Relaxed structures from a DFT study of Zr on Al's site at the intrinsic stacking fault on (111) in AlP (F-43m)

They can include metastable forms, forms that only their symmetry keeps from distorting, and reference structures, such as a clean host or a free molecule. Many lattices were held, and may come from another functional. Learned potentials proposed many of the starting structures, and made any amorphous part.

A periodic cell with the fault and a point defect at one site (95 Al, 96 P and 1 Zr atoms, charge +1), relaxed in r2SCAN:
192
Lattice="11.6084 -6.7021 0 0 13.4042 0 0 0 25.2968" pbc="T T T"
P 5.803 -3.351 2.354
P 9.675 -3.353 2.357
P 0 0 2.356
P 3.869 0 2.356
P 7.738 0 2.354
P 5.802 3.349 2.357
P 1.934 3.35 2.356
P 9.674 3.351 2.354
P -0.001 6.701 2.354
P 3.869 6.701 2.354
P 7.739 6.702 2.354
P 1.934 10.055 2.357
Al 7.738 -4.468 3.136
Al 1.934 -1.115 3.142
Al 5.804 -1.118 3.138
Al 9.672 -1.118 3.136
Al 0.002 2.232 3.142
Al 3.867 2.232 3.142
Al 7.739 2.234 3.136
Al 1.934 5.585 3.138
Al 5.804 5.585 3.136
Al 9.673 5.584 3.138
Al 0 8.935 3.136
Al 3.869 8.935 3.136
P 7.735 -4.467 5.508
P 1.934 -1.116 5.519
P 5.804 -1.118 5.511
P 9.67 -1.117 5.508
P 0.001 2.232 5.519
P 3.867 2.232 5.519
P 7.741 2.235 5.508
P 1.934 5.584 5.512
P 5.807 5.586 5.508
P 9.673 5.584 5.511
P 0 8.932 5.508
P 3.868 8.932 5.508
Al 7.738 -2.235 6.294
Al 11.604 -2.231 6.287
Al 1.934 1.116 6.306
Al 5.809 1.118 6.287
Al 9.673 1.116 6.292
Al 3.873 4.471 6.287
Al 7.738 4.468 6.294
Al 11.606 4.462 6.287
Al 1.934 7.818 6.294
Al 5.803 7.819 6.292
Al 9.668 7.82 6.287
Al 3.87 11.164 6.287
P 7.737 -2.233 8.669
P 11.595 -2.226 8.662
P 1.935 1.116 8.708
P 5.818 1.123 8.662
P 9.673 1.116 8.665
P 3.882 4.476 8.662
P 7.741 4.469 8.669
P 11.607 4.451 8.662
P 1.935 7.816 8.669
P 5.804 7.819 8.665
P 9.659 7.826 8.662
P 3.87 11.154 8.662
Al 3.9 -0.018 9.416
Al 1.935 3.386 9.416
Al 11.577 6.684 9.416
Al 9.668 -3.348 9.46
Al 7.746 -0.002 9.461
Al 11.606 0.007 9.461
Al 9.668 3.345 9.461
Al 5.809 3.354 9.46
Al 3.872 6.709 9.461
Al 7.731 6.7 9.461
Al 1.935 10.046 9.46
Al 5.809 10.047 9.461
P 9.671 -3.349 11.843
P 4.013 -0.083 11.803
P 7.764 -0.008 11.842
P 11.604 0.025 11.841
P 9.654 3.334 11.841
P 5.807 3.352 11.843
P 1.935 3.517 11.803
P 11.465 6.619 11.802
P 3.875 6.728 11.841
P 7.715 6.694 11.841
P 1.935 10.05 11.843
P 5.824 10.036 11.841
Zr 1.935 1.117 12.556
Al 7.738 -2.233 12.651
Al 11.56 -2.183 12.661
Al 5.873 1.133 12.661
Al 9.674 1.117 12.654
Al 11.588 4.4 12.661
Al 3.919 4.52 12.661
Al 7.741 4.469 12.651
Al 1.935 7.817 12.651
Al 5.805 7.819 12.654
Al 9.606 7.835 12.661
Al 3.89 11.102 12.661
P 9.665 -5.581 15.027
P 7.738 -2.232 15.023
P 11.602 -2.227 15.028
P 5.814 1.121 15.028
P 9.674 1.117 15.025
P 3.878 4.475 15.028
P 7.742 4.47 15.023
P 1.936 7.817 15.023
P 5.805 7.82 15.025
P -0.001 11.16 15.028
P 3.872 11.161 15.028
P 1.935 1.118 15.082
Al 5.812 -3.356 15.824
Al 9.667 -3.346 15.825
Al 3.906 -0.02 15.831
Al 7.747 -0.003 15.824
Al 9.668 3.346 15.824
Al 1.936 3.394 15.832
Al 5.813 3.356 15.825
Al 0 6.711 15.824
Al 3.872 6.711 15.824
Al 7.732 6.7 15.824
Al 11.573 6.682 15.831
Al 1.936 10.045 15.825
P 5.806 -3.351 18.186
P 9.673 -3.349 18.185
P 3.874 -0.001 18.188
P 7.741 0 18.186
P 1.936 3.356 18.189
P 5.807 3.353 18.185
P 9.674 3.351 18.186
P 0.001 6.704 18.186
P 3.871 6.704 18.186
P 7.739 6.703 18.186
P 11.606 6.701 18.188
P 1.936 10.052 18.185
Al 7.739 -4.468 18.978
Al 11.606 -4.466 18.975
Al 5.811 -1.119 18.981
Al 9.675 -1.115 18.978
Al 3.874 2.237 18.975
Al 7.741 2.234 18.978
Al 1.936 5.593 18.981
Al 5.805 5.587 18.978
Al 9.669 5.583 18.98
Al 0 8.937 18.978
Al 3.872 8.937 18.978
Al 1.936 12.285 18.974
P 7.74 -4.468 21.342
P 1.935 -1.116 21.338
P 5.805 -1.117 21.343
P 9.674 -1.117 21.342
P 0.001 2.234 21.338
P 3.87 2.234 21.338
P 7.739 2.234 21.342
P 1.935 5.586 21.343
P 5.804 5.586 21.342
P 9.673 5.585 21.343
P 0 8.937 21.342
P 3.87 8.937 21.342
Al 9.675 -5.584 22.129
Al 3.87 -2.233 22.129
Al 7.741 -2.234 22.131
Al 1.935 1.118 22.127
Al 5.804 1.118 22.129
Al 9.674 1.117 22.13
Al 0 4.468 22.129
Al 3.87 4.468 22.129
Al 7.738 4.468 22.131
Al 1.935 7.821 22.131
Al 5.805 7.82 22.13
Al 0.001 11.171 22.129
P 9.674 -5.585 24.496
P 3.869 -2.233 24.496
P 7.74 -2.235 24.497
P 1.935 1.117 24.494
P 5.803 1.117 24.496
P 9.673 1.117 24.496
P 0 4.467 24.496
P 3.869 4.467 24.496
P 7.738 4.467 24.497
P 1.935 7.82 24.497
P 5.804 7.819 24.496
P 0 11.171 24.496
Al 5.804 -3.351 25.281
Al 9.675 -3.352 25.283
Al 0 0 25.282
Al 3.869 0 25.282
Al 7.739 0 25.281
Al 1.935 3.35 25.282
Al 5.803 3.35 25.283
Al 9.674 3.351 25.281
Al 0 6.702 25.281
Al 3.869 6.702 25.281
Al 7.739 6.702 25.281
Al 1.935 10.055 25.283

A periodic cell with the fault and a point defect at one site (95 Al, 96 P and 1 Zr atoms, charge +1), relaxed in r2SCAN:
192
Lattice="11.6084 -6.7021 0 0 13.4042 0 0 0 25.2968" pbc="T T T"
P 9.673 -3.35 2.349
P 5.799 -3.348 2.347
P 3.871 0 2.349
P 9.674 3.35 2.349
P 1.936 3.352 2.349
P 5.809 3.354 2.347
P 0 6.696 2.348
P 7.738 6.703 2.349
P 1.935 10.052 2.349
P 0 0 2.352
P 7.739 0 2.353
P 3.87 6.702 2.353
Al 7.734 -4.465 3.121
Al 1.937 -1.118 3.126
Al 5.804 -1.116 3.133
Al 9.673 -1.118 3.133
Al 0 2.236 3.126
Al 3.875 2.237 3.121
Al 7.74 2.234 3.133
Al 1.936 5.584 3.133
Al 5.805 5.586 3.133
Al 9.672 5.584 3.126
Al 0 8.93 3.121
Al 3.869 8.936 3.133
P 7.723 -4.459 5.494
P 1.94 -1.12 5.505
P 5.803 -1.116 5.509
P 9.673 -1.119 5.509
P 0 2.24 5.506
P 3.886 2.243 5.494
P 7.741 2.234 5.509
P 1.935 5.583 5.509
P 5.805 5.586 5.509
P 9.668 5.582 5.506
P 0 8.917 5.494
P 3.868 8.937 5.509
Al 9.658 -5.576 6.237
Al 1.95 1.126 6.237
Al 0 11.152 6.237
Al 3.876 -2.238 6.295
Al 7.738 -2.229 6.293
Al 5.809 1.115 6.293
Al 9.67 1.113 6.293
Al 0 4.475 6.295
Al 3.871 4.473 6.293
Al 7.732 4.464 6.295
Al 1.939 7.816 6.293
Al 5.799 7.817 6.293
P 9.559 -5.519 8.626
P 2.05 1.183 8.626
P 0 11.037 8.626
P 3.873 -2.236 8.672
P 7.723 -2.222 8.667
P 5.823 1.124 8.667
P 9.671 1.097 8.668
P 0 4.472 8.672
P 3.885 4.48 8.667
P 7.736 4.466 8.672
P 1.938 7.799 8.667
P 5.786 7.826 8.667
Al 5.806 -3.352 9.48
Al 9.657 -3.294 9.486
Zr 0 0 9.477
Al 3.928 -0.015 9.486
Al 7.739 0 9.479
Al 9.632 3.308 9.486
Al 1.951 3.408 9.486
Al 5.803 3.35 9.48
Al 0 6.703 9.48
Al 3.87 6.702 9.479
Al 7.681 6.688 9.486
Al 1.976 10.01 9.486
P 5.806 -3.352 11.853
P 9.673 -3.343 11.855
P 3.878 -0.003 11.856
P 7.739 0 11.851
P 5.803 3.35 11.853
P 9.668 3.345 11.855
P 1.937 3.359 11.855
P 0.001 6.704 11.853
P 3.87 6.702 11.851
P 7.732 6.699 11.855
P 1.941 10.048 11.855
P 0 0 11.983
Al 9.626 -5.558 12.685
Al 3.876 -2.238 12.661
Al 7.733 -2.229 12.658
Al 1.983 1.144 12.685
Al 5.813 1.119 12.658
Al 9.672 1.109 12.658
Al 0 4.476 12.661
Al 3.876 4.474 12.658
Al 7.733 4.464 12.661
Al 1.937 7.811 12.658
Al 5.797 7.821 12.657
Al 0 11.115 12.685
P 9.666 -5.581 15.045
P 3.869 -2.234 15.029
P 7.738 -2.233 15.027
P 1.944 1.122 15.044
P 5.806 1.117 15.027
P 9.674 1.115 15.027
P 0 4.467 15.029
P 3.871 4.469 15.027
P 7.74 4.468 15.029
P 1.936 7.817 15.027
P 5.803 7.82 15.027
P 0.001 11.161 15.044
Al 5.805 -3.351 15.819
Al 9.672 -3.343 15.826
Al 0.001 0 15.816
Al 3.879 -0.002 15.826
Al 7.739 0 15.819
Al 9.668 3.344 15.826
Al 1.938 3.359 15.826
Al 5.804 3.351 15.819
Al 0.001 6.702 15.819
Al 3.87 6.702 15.819
Al 7.731 6.7 15.826
Al 1.941 10.047 15.826
P 5.805 -3.351 18.182
P 9.674 -3.349 18.187
P 0.001 0 18.18
P 3.872 -0.001 18.187
P 7.739 0 18.182
P 9.673 3.35 18.187
P 1.936 3.353 18.187
P 5.805 3.351 18.182
P 0 6.702 18.182
P 3.87 6.702 18.182
P 7.738 6.701 18.187
P 1.937 10.052 18.187
Al 7.738 -4.468 18.972
Al 1.935 -1.117 18.97
Al 5.807 -1.118 18.973
Al 9.674 -1.115 18.973
Al 0 2.234 18.97
Al 3.871 2.235 18.972
Al 7.738 2.233 18.973
Al 1.935 5.587 18.973
Al 5.803 5.584 18.973
Al 9.674 5.585 18.97
Al 0.001 8.935 18.972
Al 3.872 8.935 18.973
P 7.739 -4.468 21.338
P 1.935 -1.117 21.336
P 5.805 -1.117 21.338
P 9.674 -1.116 21.338
P 0.001 2.234 21.336
P 3.87 2.234 21.338
P 7.739 2.233 21.338
P 1.936 5.586 21.338
P 5.804 5.585 21.338
P 9.675 5.585 21.336
P 0.001 8.936 21.338
P 3.87 8.935 21.338
Al 9.674 -5.585 22.122
Al 3.87 -2.234 22.121
Al 7.74 -2.234 22.123
Al 1.935 1.117 22.122
Al 5.805 1.117 22.123
Al 9.674 1.117 22.123
Al 0.001 4.468 22.121
Al 3.87 4.468 22.123
Al 7.74 4.468 22.121
Al 1.935 7.819 22.123
Al 5.805 7.819 22.123
Al 0.001 11.17 22.122
P 9.674 -5.585 24.492
P 3.869 -2.234 24.49
P 7.739 -2.234 24.493
P 1.935 1.117 24.492
P 5.805 1.117 24.493
P 9.674 1.117 24.493
P 0 4.467 24.49
P 3.87 4.468 24.493
P 7.74 4.469 24.49
P 1.936 7.819 24.493
P 5.804 7.819 24.493
P 0.001 11.17 24.492
Al 5.803 -3.35 25.272
Al 9.674 -3.351 25.273
Al 0.001 0 25.274
Al 3.87 0 25.273
Al 7.739 0 25.276
Al 1.935 3.351 25.273
Al 5.806 3.352 25.272
Al 9.674 3.351 25.273
Al 0 6.7 25.272
Al 3.87 6.702 25.276
Al 7.739 6.702 25.273
Al 1.935 10.053 25.273

A periodic cell with the fault and a point defect at one site (95 Al, 96 P and 1 Zr atoms, charge +1), relaxed in r2SCAN:
192
Lattice="11.6084 -6.7021 0 0 13.4042 0 0 0 25.2968" pbc="T T T"
P 5.806 -3.352 2.36
P 9.675 -3.352 2.36
P 0 0 2.358
P 3.869 0 2.359
P 7.739 0 2.358
P 1.935 3.351 2.36
P 5.803 3.35 2.36
P 9.674 3.351 2.36
P 0 6.704 2.36
P 3.87 6.702 2.358
P 7.74 6.702 2.36
P 1.935 10.054 2.36
Al 7.741 -4.469 3.146
Al 1.935 -1.117 3.145
Al 5.805 -1.117 3.143
Al 9.674 -1.117 3.143
Al 0.001 2.233 3.145
Al 3.869 2.233 3.146
Al 7.739 2.234 3.143
Al 1.935 5.585 3.143
Al 5.805 5.585 3.143
Al 9.675 5.585 3.146
Al 0 8.938 3.147
Al 3.87 8.936 3.143
P 7.741 -4.469 5.518
P 1.934 -1.117 5.517
P 5.805 -1.117 5.513
P 9.673 -1.117 5.513
P 0 2.233 5.517
P 3.867 2.233 5.517
P 7.739 2.234 5.513
P 1.935 5.585 5.513
P 5.804 5.585 5.513
P 9.674 5.585 5.517
P 0 8.939 5.518
P 3.869 8.936 5.513
Al 9.676 -5.586 6.303
Al 3.871 -2.235 6.295
Al 7.739 -2.234 6.296
Al 1.933 1.116 6.302
Al 5.805 1.117 6.296
Al 9.674 1.117 6.296
Al 0 4.469 6.295
Al 3.87 4.468 6.296
Al 7.738 4.468 6.295
Al 1.935 7.819 6.296
Al 5.804 7.819 6.296
Al 0 11.172 6.303
P 9.675 -5.586 8.68
P 3.872 -2.236 8.667
P 7.738 -2.233 8.668
P 1.934 1.116 8.68
P 5.806 1.118 8.668
P 9.673 1.115 8.668
P 0 4.471 8.667
P 3.871 4.469 8.668
P 7.737 4.467 8.667
P 1.935 7.817 8.668
P 5.803 7.82 8.668
P 0 11.171 8.68
Al 5.806 -3.352 9.458
Al 9.673 -3.345 9.452
Al 0 0 9.471
Al 3.875 -0.003 9.452
Al 7.739 0 9.457
Al 9.669 3.348 9.452
Al 1.935 3.357 9.452
Al 5.803 3.35 9.458
Al 0 6.704 9.458
Al 3.87 6.702 9.457
Al 7.734 6.7 9.452
Al 1.94 10.049 9.452
P 5.808 -3.353 11.84
P 9.674 -3.334 11.834
P 3.884 -0.009 11.833
P 7.739 0 11.837
P 5.801 3.349 11.84
P 9.659 3.343 11.834
P 1.935 3.368 11.833
P 0 6.706 11.84
P 3.87 6.702 11.837
P 7.725 6.694 11.834
P 1.949 10.045 11.834
P 0 0 11.879
Al 9.643 -5.567 12.584
Al 3.877 -2.238 12.63
Al 7.735 -2.228 12.631
Al 1.966 1.134 12.583
Al 5.811 1.118 12.631
Al 9.671 1.11 12.631
Al 0 4.476 12.63
Al 3.874 4.474 12.631
Al 7.732 4.464 12.63
Al 1.938 7.812 12.631
Al 5.797 7.82 12.631
Al 0 11.135 12.583
P 9.529 -5.501 14.97
P 3.873 -2.236 15.012
P 7.721 -2.217 15.012
P 5.828 1.124 15.012
P 9.669 1.092 15.012
P 2.08 1.201 14.97
P 0 4.472 15.012
P 3.888 4.485 15.012
P 7.735 4.466 15.012
P 1.941 7.794 15.012
P 5.781 7.827 15.012
P 0 11.002 14.97
Zr 0 -0.001 15.71
Al 5.806 -3.352 15.815
Al 9.656 -3.283 15.827
Al 3.938 -0.019 15.827
Al 7.739 0 15.82
Al 5.803 3.35 15.816
Al 9.624 3.301 15.826
Al 1.953 3.419 15.827
Al 0 6.704 15.816
Al 3.87 6.702 15.82
Al 7.672 6.683 15.827
Al 1.985 10.003 15.827
P 5.803 -3.35 18.181
P 9.668 -3.346 18.186
P 0.001 -0.001 18.243
P 3.878 0.002 18.186
P 7.74 -0.001 18.185
P 9.672 3.342 18.186
P 1.942 3.357 18.186
P 5.807 3.352 18.181
P 0.001 6.7 18.181
P 3.87 6.702 18.185
P 7.731 6.704 18.186
P 1.938 10.045 18.186
Al 7.733 -4.464 18.981
Al 1.969 -1.137 18.994
Al 5.812 -1.12 18.985
Al 9.674 -1.11 18.984
Al 3.877 2.237 18.981
Al 7.733 2.229 18.985
Al 0.001 2.272 18.994
Al 1.936 5.593 18.985
Al 5.798 5.582 18.985
Al 9.641 5.565 18.993
Al 0.001 8.928 18.981
Al 3.877 8.932 18.985
P 7.739 -4.468 21.342
P 5.806 -1.118 21.346
P 9.675 -1.116 21.346
P 3.872 2.234 21.342
P 7.739 2.233 21.346
P 1.936 5.586 21.347
P 5.804 5.584 21.346
P 0.001 8.934 21.342
P 3.871 8.935 21.346
P 1.939 -1.119 21.35
P 0.001 2.237 21.35
P 9.671 5.583 21.35
Al 9.671 -5.584 22.135
Al 3.876 -2.238 22.141
Al 7.741 -2.234 22.137
Al 1.939 1.119 22.135
Al 5.805 1.116 22.137
Al 9.674 1.117 22.137
Al 0.001 4.474 22.141
Al 3.87 4.468 22.137
Al 7.734 4.464 22.141
Al 1.936 7.82 22.137
Al 5.805 7.818 22.137
Al 0.001 11.166 22.135
P 9.674 -5.586 24.499
P 3.871 -2.235 24.504
P 7.74 -2.235 24.501
P 1.935 1.117 24.499
P 5.805 1.116 24.501
P 9.674 1.117 24.501
P 0.001 4.469 24.503
P 3.87 4.468 24.501
P 7.739 4.467 24.503
P 1.935 7.82 24.501
P 5.805 7.819 24.501
P 0 11.17 24.499
Al 5.806 -3.352 25.29
Al 9.674 -3.352 25.289
Al 0.001 0 25.287
Al 3.87 0 25.289
Al 7.74 0 25.288
Al 5.803 3.35 25.29
Al 1.936 3.351 25.289
Al 9.674 3.351 25.29
Al 0.001 6.704 25.29
Al 3.87 6.702 25.288
Al 7.74 6.702 25.289
Al 1.935 10.053 25.289

A periodic cell with the fault and a point defect at one site (95 Al, 96 P and 1 Zr atoms, charge +1), relaxed in r2SCAN:
192
Lattice="11.6084 -6.7021 0 0 13.4042 0 0 0 25.2968" pbc="T T T"
P 5.803 -3.351 2.35
P 9.657 -3.341 2.334
P 3.875 -0.003 2.345
P 7.739 0.001 2.349
P 1.935 3.358 2.345
P 5.821 3.36 2.334
P 9.675 3.351 2.349
P 0 6.701 2.349
P 3.871 6.701 2.349
P 7.74 6.703 2.349
P 11.603 6.699 2.345
P 1.935 10.034 2.334
Al 11.593 -4.459 3.076
Al 5.811 -1.121 3.135
Al 9.674 -1.112 3.134
Al 3.885 2.243 3.076
Al 7.744 2.232 3.134
Al 11.605 2.231 3.134
Al 1.935 5.593 3.135
Al 5.805 5.59 3.134
Al 9.667 5.581 3.135
Al 3.874 8.933 3.134
Al 7.735 8.934 3.134
Al 1.935 12.27 3.076
P 11.493 -4.401 5.464
P 5.809 -1.119 5.511
P 9.659 -1.105 5.509
P 7.757 2.241 5.509
P 11.605 2.215 5.509
P 3.985 2.301 5.465
P 1.935 5.591 5.511
P 5.819 5.598 5.509
P 9.669 5.582 5.511
P 3.873 8.918 5.509
P 7.721 8.943 5.509
P 1.934 12.154 5.465
Al 7.741 -2.235 6.314
Al 11.594 -2.175 6.321
Zr 1.934 1.118 6.307
Al 5.862 1.1 6.321
Al 9.674 1.117 6.314
Al 11.565 4.427 6.321
Al 3.884 4.527 6.321
Al 7.736 4.467 6.314
Al 1.935 7.822 6.314
Al 5.804 7.82 6.314
Al 9.617 7.802 6.321
Al 3.912 11.13 6.321
P 9.668 -5.582 8.683
P 7.739 -2.233 8.68
P 11.604 -2.229 8.683
P 5.811 1.12 8.684
P 9.674 1.117 8.68
P 3.875 4.473 8.683
P 7.74 4.469 8.68
P 1.935 7.819 8.68
P 5.804 7.82 8.68
P -0.001 11.164 8.684
P 3.871 11.164 8.683
P 1.935 1.118 8.819
Al 5.81 -3.355 9.486
Al 9.668 -3.347 9.488
Al 3.915 -0.025 9.519
Al 7.746 -0.002 9.487
Al 11.607 0.008 9.486
Al 9.668 3.346 9.487
Al 1.935 3.404 9.518
Al 5.81 3.355 9.488
Al 3.872 6.71 9.487
Al 7.732 6.701 9.486
Al 11.563 6.676 9.518
Al 1.935 10.047 9.488
P 5.806 -3.352 11.856
P 9.675 -3.351 11.857
P 3.878 -0.005 11.877
P 7.741 -0.001 11.856
P 1.935 3.362 11.877
P 5.803 3.351 11.857
P 9.672 3.35 11.856
P 0 6.705 11.856
P 3.87 6.705 11.856
P 7.737 6.702 11.856
P 11.6 6.698 11.877
P 1.935 10.055 11.857
Al 7.74 -2.234 12.654
Al 11.601 -2.227 12.662
Al 1.935 1.118 12.654
Al 5.814 1.12 12.662
Al 9.674 1.117 12.654
Al 3.877 4.476 12.662
Al 7.738 4.468 12.654
Al 11.606 4.459 12.662
Al 1.935 7.82 12.654
Al 5.804 7.82 12.654
Al 9.664 7.822 12.662
Al 3.872 11.161 12.662
P 9.672 -5.584 15.03
P 7.739 -2.233 15.025
P 11.607 -2.233 15.03
P 1.935 1.118 15.024
P 5.806 1.119 15.03
P 9.674 1.118 15.024
P 3.871 4.47 15.03
P 7.74 4.469 15.025
P 1.935 7.819 15.025
P 5.804 7.82 15.024
P 0 11.169 15.03
P 3.87 11.169 15.03
Al 5.806 -3.352 15.814
Al 9.672 -3.35 15.816
Al 0 0 15.812
Al 3.87 0 15.812
Al 7.741 0 15.814
Al 1.935 3.352 15.812
Al 5.806 3.353 15.816
Al 9.673 3.35 15.813
Al 0 6.704 15.814
Al 3.87 6.704 15.814
Al 7.738 6.702 15.814
Al 1.935 10.052 15.816
P 5.805 -3.351 18.179
P 9.673 -3.35 18.181
P 0.001 0.001 18.178
P 3.869 0.001 18.178
P 7.74 0 18.179
P 1.935 3.351 18.178
P 5.805 3.352 18.181
P 9.673 3.351 18.179
P 0 6.703 18.179
P 3.87 6.703 18.179
P 7.738 6.703 18.179
P 1.935 10.053 18.181
Al 7.739 -4.468 18.965
Al 1.935 -1.117 18.963
Al 5.804 -1.116 18.962
Al 9.674 -1.116 18.965
Al 0 2.234 18.963
Al 3.87 2.234 18.963
Al 7.739 2.234 18.964
Al 1.935 5.585 18.961
Al 5.804 5.586 18.964
Al 9.674 5.586 18.961
Al 0 8.936 18.964
Al 3.87 8.937 18.965
P 7.738 -4.468 21.334
P 1.935 -1.117 21.333
P 5.803 -1.116 21.33
P 9.673 -1.116 21.334
P 0 2.234 21.333
P 3.869 2.234 21.333
P 7.74 2.234 21.333
P 1.935 5.584 21.33
P 5.805 5.586 21.333
P 9.675 5.586 21.33
P 0 8.936 21.333
P 3.87 8.936 21.333
Al 9.674 -5.585 22.113
Al 3.87 -2.234 22.114
Al 7.737 -2.233 22.113
Al 1.935 1.117 22.115
Al 5.805 1.117 22.114
Al 9.674 1.117 22.117
Al 0 4.469 22.114
Al 3.87 4.469 22.113
Al 7.741 4.469 22.113
Al 1.935 7.818 22.113
Al 5.804 7.82 22.117
Al 0 11.17 22.113
P 9.673 -5.584 24.486
P 3.87 -2.235 24.486
P 7.734 -2.231 24.485
P 11.607 -2.233 24.486
P 1.935 1.117 24.489
P 5.806 1.118 24.486
P 9.674 1.117 24.49
P 3.871 4.469 24.486
P 7.744 4.471 24.484
P 1.935 7.814 24.484
P 5.804 7.819 24.49
P 0 11.169 24.486
Al 5.804 -3.351 25.271
Al 9.668 -3.347 25.258
Al 3.872 -0.001 25.262
Al 7.739 0.001 25.27
Al 1.935 3.354 25.262
Al 5.81 3.355 25.258
Al 9.674 3.351 25.27
Al 0 6.702 25.27
Al 3.87 6.702 25.27
Al 7.739 6.703 25.27
Al 11.606 6.701 25.262
Al 1.935 10.047 25.258

A periodic cell with the fault and a point defect at one site (95 Al, 96 P and 1 Zr atoms, charge +1), relaxed in r2SCAN:
192
Lattice="11.6084 -6.7021 0 0 13.4042 0 0 0 25.2968" pbc="T T T"
Al 5.811 -3.356 0.004
Al 9.668 -3.347 0.003
Al 3.915 -0.026 0.036
Al 7.747 -0.003 0.004
Al 9.668 3.347 0.004
Al 1.935 3.403 0.035
Al 5.81 3.355 0.003
Al 0 6.71 0.004
Al 3.871 6.71 0.004
Al 7.732 6.699 0.003
Al 11.563 6.676 0.036
Al 1.935 10.047 0.003
P 5.806 -3.352 2.367
P 9.673 -3.35 2.364
P 3.879 -0.005 2.388
P 7.741 -0.001 2.367
P 1.935 3.361 2.388
P 5.806 3.352 2.364
P 9.672 3.35 2.366
P 0 6.704 2.367
P 3.87 6.704 2.366
P 7.737 6.701 2.366
P 11.6 6.697 2.388
P 1.935 10.052 2.365
Al 7.74 -4.469 3.158
Al 11.603 -4.465 3.163
Al 5.816 -1.123 3.17
Al 9.676 -1.116 3.158
Al 3.875 2.237 3.163
Al 7.739 2.233 3.158
Al 1.935 5.598 3.17
Al 5.803 5.586 3.158
Al 9.663 5.579 3.17
Al -0.001 8.938 3.158
Al 3.871 8.937 3.158
Al 1.935 12.281 3.163
P 7.74 -4.468 5.522
P 1.935 -1.118 5.525
P 5.808 -1.119 5.531
P 9.675 -1.117 5.522
P 0 2.235 5.525
P 3.871 2.235 5.525
P 7.739 2.234 5.522
P 1.935 5.589 5.53
P 5.804 5.586 5.522
P 9.671 5.583 5.53
P 0 8.937 5.522
P 3.87 8.937 5.522
Al 9.673 -5.585 6.313
Al 3.871 -2.235 6.313
Al 7.743 -2.236 6.314
Al 1.935 1.117 6.311
Al 5.806 1.117 6.313
Al 9.674 1.117 6.311
Al 0 4.469 6.313
Al 3.871 4.469 6.312
Al 7.736 4.466 6.314
Al 1.935 7.823 6.314
Al 5.805 7.819 6.311
Al 0 11.17 6.313
P 9.674 -5.585 8.678
P 3.87 -2.234 8.678
P 7.741 -2.234 8.679
P 1.936 1.117 8.677
P 5.805 1.117 8.678
P 9.674 1.117 8.677
P 0 4.468 8.678
P 3.87 4.468 8.678
P 7.739 4.468 8.679
P 1.936 7.82 8.679
P 5.805 7.819 8.677
P 0.001 11.17 8.678
Al 5.805 -3.351 9.468
Al 9.675 -3.351 9.47
Al 0.001 0 9.468
Al 3.87 0 9.468
Al 7.74 0 9.468
Al 1.936 3.351 9.468
Al 5.805 3.351 9.47
Al 9.674 3.351 9.468
Al 0 6.702 9.468
Al 3.871 6.703 9.468
Al 7.739 6.702 9.468
Al 1.935 10.054 9.47
P 5.804 -3.352 11.844
P 9.674 -3.351 11.846
P 0.001 0 11.845
P 3.87 0 11.844
P 7.74 0.001 11.844
P 1.935 3.351 11.844
P 5.805 3.351 11.845
P 9.675 3.35 11.844
P 0 6.702 11.844
P 3.871 6.702 11.844
P 7.739 6.703 11.844
P 1.935 10.052 11.846
Al 9.674 -5.585 12.631
Al 3.87 -2.234 12.63
Al 7.738 -2.233 12.629
Al 1.935 1.117 12.631
Al 5.805 1.117 12.63
Al 9.674 1.117 12.633
Al 0.001 4.468 12.631
Al 3.87 4.468 12.63
Al 7.741 4.469 12.629
Al 1.936 7.817 12.629
Al 5.805 7.819 12.633
Al 0.001 11.17 12.63
P 9.673 -5.585 15.01
P 7.735 -2.231 15.008
P 1.936 1.117 15.012
P 5.806 1.117 15.01
P 9.674 1.117 15.013
P -0.001 4.469 15.01
P 3.871 4.468 15.01
P 7.745 4.471 15.007
P 1.936 7.813 15.008
P 5.805 7.819 15.013
P 0.001 11.168 15.01
P 3.87 11.168 15.01
Al 5.804 -3.352 15.792
Al 9.669 -3.348 15.779
Al 3.872 -0.001 15.783
Al 7.74 0.001 15.792
Al 1.935 3.353 15.784
Al 5.811 3.354 15.779
Al 9.675 3.35 15.792
Al 0 6.702 15.792
Al 3.871 6.701 15.792
Al 7.74 6.703 15.792
Al 11.607 6.701 15.783
Al 1.935 10.046 15.779
P 5.804 -3.351 18.167
P 9.658 -3.342 18.153
P 3.875 -0.003 18.163
P 7.739 0.001 18.167
P 1.935 3.357 18.163
P 5.821 3.36 18.152
P 9.675 3.351 18.167
P 0 6.701 18.167
P 3.871 6.701 18.167
P 7.74 6.703 18.167
P 11.603 6.699 18.163
P 1.935 10.034 18.152
Al 11.593 -4.46 18.896
Al 3.885 2.242 18.894
Al 1.935 12.269 18.894
Al 5.811 -1.12 18.952
Al 9.674 -1.112 18.952
Al 7.744 2.232 18.952
Al 11.605 2.231 18.952
Al 1.935 5.593 18.952
Al 5.805 5.59 18.952
Al 9.667 5.581 18.952
Al 3.874 8.933 18.952
Al 7.735 8.934 18.952
P 11.493 -4.402 21.285
P 5.808 -1.119 21.328
P 9.659 -1.105 21.327
P 7.757 2.24 21.327
P 11.605 2.216 21.328
P 3.985 2.3 21.284
P 1.935 5.59 21.328
P 5.818 5.598 21.327
P 9.669 5.582 21.328
P 3.873 8.918 21.327
P 7.721 8.943 21.327
P 1.935 12.154 21.283
Al 7.741 -2.235 22.133
Al 11.595 -2.175 22.14
Zr 1.934 1.116 22.128
Al 5.862 1.1 22.141
Al 9.674 1.117 22.134
Al 11.565 4.428 22.14
Al 3.883 4.526 22.14
Al 7.736 4.467 22.132
Al 1.935 7.822 22.133
Al 5.804 7.819 22.134
Al 9.616 7.801 22.14
Al 3.913 11.129 22.14
P 7.738 -2.233 24.499
P 11.604 -2.229 24.503
P 5.811 1.119 24.503
P 9.674 1.117 24.5
P 3.874 4.473 24.503
P 7.74 4.469 24.498
P 11.607 4.462 24.503
P 1.935 7.819 24.499
P 5.804 7.819 24.5
P 9.667 7.821 24.503
P 3.871 11.164 24.503
P 1.935 1.117 24.642
